Relaxed structures: Ge/Si0.25Ge0.6875Sn0.0625 on Ge(001)

Each layer is strained to the substrate's lattice, and an alloy is one quasirandom cell.

A superlattice of the two layers (Ge79Si14Sn3), relaxed in r2SCAN:
96
Lattice="7.9903 0 0 0 7.9903 0 0 0 33.894" pbc="T T T"
Ge 7.972 0.003 0.666
Ge 4.002 0.122 0.738
Ge 4.011 3.873 0.741
Ge 7.965 3.997 0.654
Ge 1.976 0.021 2.103
Ge 6.005 0.032 2.129
Ge 1.973 3.976 2.093
Ge 6.009 3.965 2.134
Ge 1.963 2.001 3.541
Ge 2 5.991 3.499
Ge 5.984 5.995 3.512
Ge 6.021 1.998 3.574
Ge 3.985 2 4.937
Ge 0 5.993 4.925
Ge 3.989 5.993 4.934
Ge 0.005 1.999 4.994
Ge 3.99 0 6.355
Ge 0.001 4.011 6.372
Ge 3.991 3.997 6.357
Ge 0.002 7.976 6.37
Ge 1.999 4.002 7.782
Ge 5.989 4.001 7.779
Ge 1.998 7.985 7.78
Ge 5.989 7.986 7.777
Ge 1.996 1.997 9.191
Ge 5.994 1.998 9.193
Ge 1.999 5.995 9.198
Ge 5.991 5.994 9.2
Ge 0.002 1.998 10.616
Ge 3.993 1.995 10.609
Ge 0.003 5.992 10.616
Ge 3.992 5.996 10.608
Ge 0.008 3.996 12.038
Ge 3.99 4 12.016
Ge 0.004 7.989 12.035
Ge 3.994 7.986 12.028
Ge 5.982 4.002 13.429
Ge 5.99 7.982 13.442
Ge 2.012 3.998 13.457
Ge 2.003 7.987 13.455
Ge 5.976 2.003 14.829
Ge 2.018 1.995 14.869
Ge 2.005 5.994 14.883
Ge 5.992 5.986 14.864
Ge 7.973 2.023 16.222
Ge 4.018 1.992 16.304
Ge 4.008 5.996 16.309
Ge 7.985 5.969 16.291
Ge 7.954 0.039 17.647
Si 7.981 3.959 17.625
Si 4.038 0.001 17.683
Si 4.011 3.992 17.658
Ge 2.013 0.036 18.999
Ge 1.986 3.954 18.973
Ge 6.012 3.992 19.025
Si 5.988 -0.001 19.05
Ge 1.909 5.986 20.31
Si 6.086 6.014 20.345
Ge 2.031 2 20.478
Ge 5.964 1.972 20.477
Ge 0 5.998 21.8
Sn 3.997 5.993 21.793
Ge 0.008 1.993 21.875
Si 3.992 1.997 21.891
Ge 3.972 0.08 23.317
Ge 3.976 3.914 23.309
Ge 0.021 4.017 23.265
Ge 0.025 7.968 23.272
Ge 5.997 4.059 24.647
Ge 6.001 7.924 24.654
Ge 1.998 4.006 24.756
Ge 1.993 7.978 24.764
Si 2.007 5.992 26.138
Ge 5.983 5.987 26.119
Ge 2.018 1.997 26.193
Sn 5.978 2.001 26.18
Ge 0.026 5.969 27.529
Ge 0.086 2.023 27.643
Ge 3.968 5.995 27.552
Si 3.911 1.993 27.67
Si 0.021 4.002 28.949
Si 3.973 3.995 28.942
Si 3.998 7.989 28.965
Ge 7.984 7.984 28.973
Ge 1.992 4.002 30.321
Ge 5.997 4.006 30.287
Ge 2.02 7.983 30.35
Si 5.97 7.98 30.311
Si 6.06 6.016 31.625
Ge 5.957 1.974 31.723
Ge 1.925 5.986 31.72
Ge 2.028 2.004 31.768
Ge 7.976 1.994 33.135
Ge 7.936 6.001 33.117
Si 4.003 2 33.161
Sn 4.041 5.991 33.17
